Relaxed structures from a DFT study of Mo(CH2CHCH2)(CO) adsorbed on Mo(321)

They can include metastable forms and reference structures, such as a clean host or a free molecule. Learned potentials proposed many of the starting structures, and made any amorphous part.

A slab (C4H5Mo67O), relaxed in rev-vdW-DF2 with the first 30 atoms held:
77
Lattice="9.9571 0 0 -1.9914 11.1768 0 0 0 25" pbc="T T F"
Mo 0 0 6
Mo 7.966 1.863 6
Mo 5.974 3.726 6
Mo 3.983 5.588 6
Mo 1.991 7.451 6
Mo 0 9.314 6
Mo 2.987 0.532 6.841
Mo 0.996 2.395 6.841
Mo 8.961 4.258 6.841
Mo 6.97 6.121 6.841
Mo 4.978 7.983 6.841
Mo 2.987 9.846 6.841
Mo 5.974 1.065 7.683
Mo 3.983 2.927 7.683
Mo 1.991 4.79 7.683
Mo 0 6.653 7.683
Mo 7.966 8.516 7.683
Mo 5.974 10.379 7.683
Mo 8.961 1.597 8.525
Mo 6.97 3.46 8.525
Mo 4.978 5.322 8.525
Mo 2.987 7.185 8.525
Mo 0.996 9.048 8.525
Mo -0.996 10.911 8.525
Mo 3.983 0.266 9.366
Mo 1.991 2.129 9.366
Mo 0 3.992 9.366
Mo 7.966 5.854 9.366
Mo 5.974 7.717 9.366
Mo 3.983 9.58 9.366
Mo 6.976 0.793 10.19
Mo 4.995 2.659 10.225
Mo 3.004 4.527 10.219
Mo 1.018 6.384 10.222
Mo -0.979 8.24 10.228
Mo 6.997 10.092 10.203
Mo 0.035 1.319 11.069
Mo 7.994 3.169 11.061
Mo 6.021 5.039 11.062
Mo 4.021 6.9 11.07
Mo 2.026 8.759 11.079
Mo 0.046 10.629 11.087
Mo 3.025 1.864 11.907
Mo 1.042 3.708 11.903
Mo -0.952 5.551 11.919
Mo 7.006 7.444 11.925
Mo 4.988 9.279 11.852
Mo 2.997 11.167 11.901
Mo 7.955 0.483 12.615
Mo 6.008 2.413 12.754
Mo 4.009 4.284 12.768
Mo 2.001 6.119 12.778
Mo 0.02 7.97 12.789
Mo 7.997 9.833 12.815
Mo 6.959 4.885 13.484
Mo 4.952 6.657 13.479
Mo 3.04 8.533 13.496
Mo 1.026 10.407 13.504
Mo 0.941 1.062 13.559
Mo 8.871 2.895 13.612
Mo 3.898 1.664 14.231
Mo 1.937 3.43 14.236
Mo -0.033 5.275 14.244
Mo 4.051 10.952 14.226
Mo 7.975 7.139 14.3
Mo 6.095 9.12 14.362
C 7.389 1.67 14.581
Mo 8.912 0.321 15.127
O 6.083 1.712 15.122
C 7.161 8.214 16.195
H 8.273 8.107 16.303
C 6.711 9.551 16.637
H 6.643 7.391 16.709
H -1.272 10.445 16.956
C 7.607 10.646 16.983
H 5.738 9.554 17.142
H 9.284 0.12 17.809

A slab (C4H5Mo67O), relaxed in rev-vdW-DF2 with the first 30 atoms held:
77
Lattice="9.9571 0 0 -1.9914 11.1768 0 0 0 25" pbc="T T F"
Mo 0 0 6
Mo 7.966 1.863 6
Mo 5.974 3.726 6
Mo 3.983 5.588 6
Mo 1.991 7.451 6
Mo 0 9.314 6
Mo 2.987 0.532 6.841
Mo 0.996 2.395 6.841
Mo 8.961 4.258 6.841
Mo 6.97 6.121 6.841
Mo 4.978 7.983 6.841
Mo 2.987 9.846 6.841
Mo 5.974 1.065 7.683
Mo 3.983 2.927 7.683
Mo 1.991 4.79 7.683
Mo 0 6.653 7.683
Mo 7.966 8.516 7.683
Mo 5.974 10.379 7.683
Mo 8.961 1.597 8.525
Mo 6.97 3.46 8.525
Mo 4.978 5.322 8.525
Mo 2.987 7.185 8.525
Mo 0.996 9.048 8.525
Mo -0.996 10.911 8.525
Mo 3.983 0.266 9.366
Mo 1.991 2.129 9.366
Mo 0 3.992 9.366
Mo 7.966 5.854 9.366
Mo 5.974 7.717 9.366
Mo 3.983 9.58 9.366
Mo 6.991 0.791 10.207
Mo 4.99 2.658 10.172
Mo 3.005 4.528 10.221
Mo 1.011 6.394 10.215
Mo -0.975 8.25 10.222
Mo 6.977 10.113 10.231
Mo 4.028 6.907 11.041
Mo 0.051 1.307 11.069
Mo 8.004 3.169 11.063
Mo 6.017 5.032 11.064
Mo 2.034 8.755 11.07
Mo 0.042 10.625 11.067
Mo 4.987 0 11.899
Mo 3.012 1.864 11.885
Mo 1.033 3.723 11.872
Mo -0.963 5.565 11.924
Mo 7.002 7.421 11.898
Mo 4.996 9.313 11.946
Mo 5.978 2.388 12.695
Mo 3.989 4.257 12.693
Mo 2.007 6.129 12.769
Mo 0.031 7.99 12.783
Mo 8.015 9.803 12.767
Mo 8.045 0.485 12.883
Mo 1.042 1.088 13.494
Mo 8.995 2.956 13.511
Mo 4.998 6.671 13.514
Mo 2.979 8.459 13.471
Mo 0.987 10.456 13.491
Mo 6.961 4.788 13.64
Mo 1.946 3.458 14.194
Mo 0.021 5.289 14.239
Mo 7.924 7.161 14.232
Mo 6.02 9.082 14.291
Mo 4.063 1.748 14.381
Mo 3.662 10.893 14.364
C 7.659 0.284 14.979
Mo 6.836 2.19 15.004
C 6.051 5.647 15.5
H 4.991 5.995 15.648
H 4.162 3.587 15.689
O 5.544 10.409 15.8
C 6.241 4.218 15.93
C 5.165 3.21 16.05
H 6.689 6.324 16.121
H 7.003 4.142 16.726
H 5.066 2.744 17.044

A slab (C4H5Mo67O), relaxed in rev-vdW-DF2 with the first 30 atoms held:
77
Lattice="9.9571 0 0 -1.9914 11.1768 0 0 0 25" pbc="T T F"
Mo 0 0 6
Mo 7.966 1.863 6
Mo 5.974 3.726 6
Mo 3.983 5.588 6
Mo 1.991 7.451 6
Mo 0 9.314 6
Mo 2.987 0.532 6.841
Mo 0.996 2.395 6.841
Mo 8.961 4.258 6.841
Mo 6.97 6.121 6.841
Mo 4.978 7.983 6.841
Mo 2.987 9.846 6.841
Mo 5.974 1.065 7.683
Mo 3.983 2.927 7.683
Mo 1.991 4.79 7.683
Mo 0 6.653 7.683
Mo 7.966 8.516 7.683
Mo 5.974 10.379 7.683
Mo 8.961 1.597 8.525
Mo 6.97 3.46 8.525
Mo 4.978 5.322 8.525
Mo 2.987 7.185 8.525
Mo 0.996 9.048 8.525
Mo -0.996 10.911 8.525
Mo 3.983 0.266 9.366
Mo 1.991 2.129 9.366
Mo 0 3.992 9.366
Mo 7.966 5.854 9.366
Mo 5.974 7.717 9.366
Mo 3.983 9.58 9.366
Mo 6.988 0.808 10.22
Mo 4.998 2.657 10.233
Mo 3.007 4.519 10.222
Mo 1.015 6.382 10.214
Mo -0.991 8.244 10.185
Mo 6.982 10.118 10.22
Mo 0.019 10.628 11.028
Mo 0.046 1.32 11.067
Mo 8.003 3.178 11.068
Mo 6.007 5.023 11.072
Mo 4.029 6.9 11.077
Mo 2.031 8.77 11.054
Mo 3.011 1.859 11.912
Mo 1.023 3.731 11.933
Mo -0.985 5.584 11.865
Mo 6.993 7.446 11.875
Mo 5.043 9.321 11.886
Mo 3.027 11.16 11.907
Mo 0 7.964 12.741
Mo 7.98 9.829 12.743
Mo 8.001 0.552 12.768
Mo 5.967 2.338 12.815
Mo 3.991 4.213 12.802
Mo 2.049 6.101 12.78
Mo 0.971 1.119 13.48
Mo 8.911 2.94 13.473
Mo 6.998 4.806 13.471
Mo 5.024 6.657 13.473
Mo 3.029 8.495 13.538
Mo 0.915 10.416 13.463
Mo 5.979 9.05 14.207
Mo 3.925 1.557 14.315
Mo 1.956 3.446 14.314
Mo 8.032 7.156 14.3
Mo 3.959 10.825 14.274
Mo 0.006 5.368 14.379
Mo 1.14 7.964 15.02
C 2.003 9.776 15.31
O 2.507 10.872 15.864
C 1.224 4.687 16.235
C 0.584 6.03 16.335
H 2.326 4.742 16.358
C -0.894 6.061 16.355
H 8.631 7.034 16.674
H 8.539 5.23 16.846
H 0.782 3.918 16.888
H 1.172 6.851 16.855

A slab (C4H5Mo67O), relaxed in rev-vdW-DF2 with the first 30 atoms held:
77
Lattice="9.9571 0 0 -1.9914 11.1768 0 0 0 25" pbc="T T F"
Mo 0 0 6
Mo 7.966 1.863 6
Mo 5.974 3.726 6
Mo 3.983 5.588 6
Mo 1.991 7.451 6
Mo 0 9.314 6
Mo 2.987 0.532 6.841
Mo 0.996 2.395 6.841
Mo 8.961 4.258 6.841
Mo 6.97 6.121 6.841
Mo 4.978 7.983 6.841
Mo 2.987 9.846 6.841
Mo 5.974 1.065 7.683
Mo 3.983 2.927 7.683
Mo 1.991 4.79 7.683
Mo 0 6.653 7.683
Mo 7.966 8.516 7.683
Mo 5.974 10.379 7.683
Mo 8.961 1.597 8.525
Mo 6.97 3.46 8.525
Mo 4.978 5.322 8.525
Mo 2.987 7.185 8.525
Mo 0.996 9.048 8.525
Mo -0.996 10.911 8.525
Mo 3.983 0.266 9.366
Mo 1.991 2.129 9.366
Mo 0 3.992 9.366
Mo 7.966 5.854 9.366
Mo 5.974 7.717 9.366
Mo 3.983 9.58 9.366
Mo 6.985 0.792 10.208
Mo 4.982 2.674 10.203
Mo 3.015 4.522 10.227
Mo 1.026 6.387 10.214
Mo -0.974 8.245 10.209
Mo 6.981 10.098 10.2
Mo 0.042 1.308 11.066
Mo 7.993 3.181 11.065
Mo 6.01 5.027 11.076
Mo 4.036 6.883 11.088
Mo 2.042 8.754 11.069
Mo 0.037 10.619 11.055
Mo 2.988 11.152 11.85
Mo 3.009 1.86 11.906
Mo 1.039 3.728 11.868
Mo -0.949 5.567 11.898
Mo 6.992 7.42 11.931
Mo 5.011 9.294 11.918
Mo 8.042 0.487 12.731
Mo 5.997 2.357 12.716
Mo 7.979 9.823 12.749
Mo 2.014 6.137 12.764
Mo 0.025 7.983 12.756
Mo 4.03 4.261 12.858
Mo 1.027 1.078 13.478
Mo 8.945 2.893 13.514
Mo 5.015 6.734 13.542
Mo 2.982 8.506 13.498
Mo 0.992 10.391 13.49
Mo 6.965 4.756 13.64
Mo 1.827 3.486 14.205
Mo -0.045 5.319 14.235
Mo 7.991 7.176 14.225
Mo 3.902 10.898 14.209
Mo 4.028 1.597 14.271
Mo 6.087 9.125 14.37
Mo 6.982 2.075 15.038
C 5.037 4.807 15.129
C 3.862 3.852 15.16
C 7.661 0.176 15.391
H 4.765 5.811 15.563
C 6.293 4.232 15.706
H 3.031 4.352 15.747
H 4.18 2.964 15.816
O 6.335 10.445 15.997
H 6.893 4.935 16.299
H 6.051 3.364 16.406

A slab (C4H5Mo67O), relaxed in rev-vdW-DF2 with the first 30 atoms held:
77
Lattice="9.9571 0 0 -1.9914 11.1768 0 0 0 25" pbc="T T F"
Mo 0 0 6
Mo 7.966 1.863 6
Mo 5.974 3.726 6
Mo 3.983 5.588 6
Mo 1.991 7.451 6
Mo 0 9.314 6
Mo 2.987 0.532 6.841
Mo 0.996 2.395 6.841
Mo 8.961 4.258 6.841
Mo 6.97 6.121 6.841
Mo 4.978 7.983 6.841
Mo 2.987 9.846 6.841
Mo 5.974 1.065 7.683
Mo 3.983 2.927 7.683
Mo 1.991 4.79 7.683
Mo 0 6.653 7.683
Mo 7.966 8.516 7.683
Mo 5.974 10.379 7.683
Mo 8.961 1.597 8.525
Mo 6.97 3.46 8.525
Mo 4.978 5.322 8.525
Mo 2.987 7.185 8.525
Mo 0.996 9.048 8.525
Mo -0.996 10.911 8.525
Mo 3.983 0.266 9.366
Mo 1.991 2.129 9.366
Mo 0 3.992 9.366
Mo 7.966 5.854 9.366
Mo 5.974 7.717 9.366
Mo 3.983 9.58 9.366
Mo 6.983 0.806 10.21
Mo 4.996 2.663 10.219
Mo 2.994 4.524 10.23
Mo 1.017 6.383 10.205
Mo -0.986 8.243 10.174
Mo 6.983 10.111 10.218
Mo 0.05 1.314 11.051
Mo 8.001 3.169 11.067
Mo 6.012 5.042 11.07
Mo 4.032 6.904 11.07
Mo 2.022 8.767 11.07
Mo 0.042 10.612 11.06
Mo 3.02 1.821 11.901
Mo 1.017 3.733 11.945
Mo -0.979 5.574 11.894
Mo 6.985 7.46 11.888
Mo 5.004 9.323 11.856
Mo 3.019 11.153 11.915
Mo -0.013 7.962 12.7
Mo 7.973 9.854 12.698
Mo 7.965 0.532 12.762
Mo 5.992 2.392 12.765
Mo 4.021 4.219 12.761
Mo 2.067 6.081 12.877
Mo 0.99 1.094 13.457
Mo 8.926 2.864 13.473
Mo 6.959 4.872 13.495
Mo 5.02 6.698 13.488
Mo 3.014 8.568 13.509
Mo 0.94 10.361 13.667
Mo 3.955 1.581 14.223
Mo 3.987 10.865 14.249
Mo 2.047 3.437 14.286
Mo -0.279 5.234 14.344
Mo 5.976 9.068 14.271
Mo 8.003 7.301 14.362
C 1.7 5.866 14.969
Mo 0.847 7.767 15.004
H -0.374 10.552 15.427
O 1.597 4.81 15.783
C 0.064 9.621 15.901
C 7.504 8.742 16.043
H 7.212 9.823 16.015
C -0.968 8.576 16.148
H 0.66 9.904 16.78
H 6.969 8.236 16.861
H -0.704 7.924 17.003
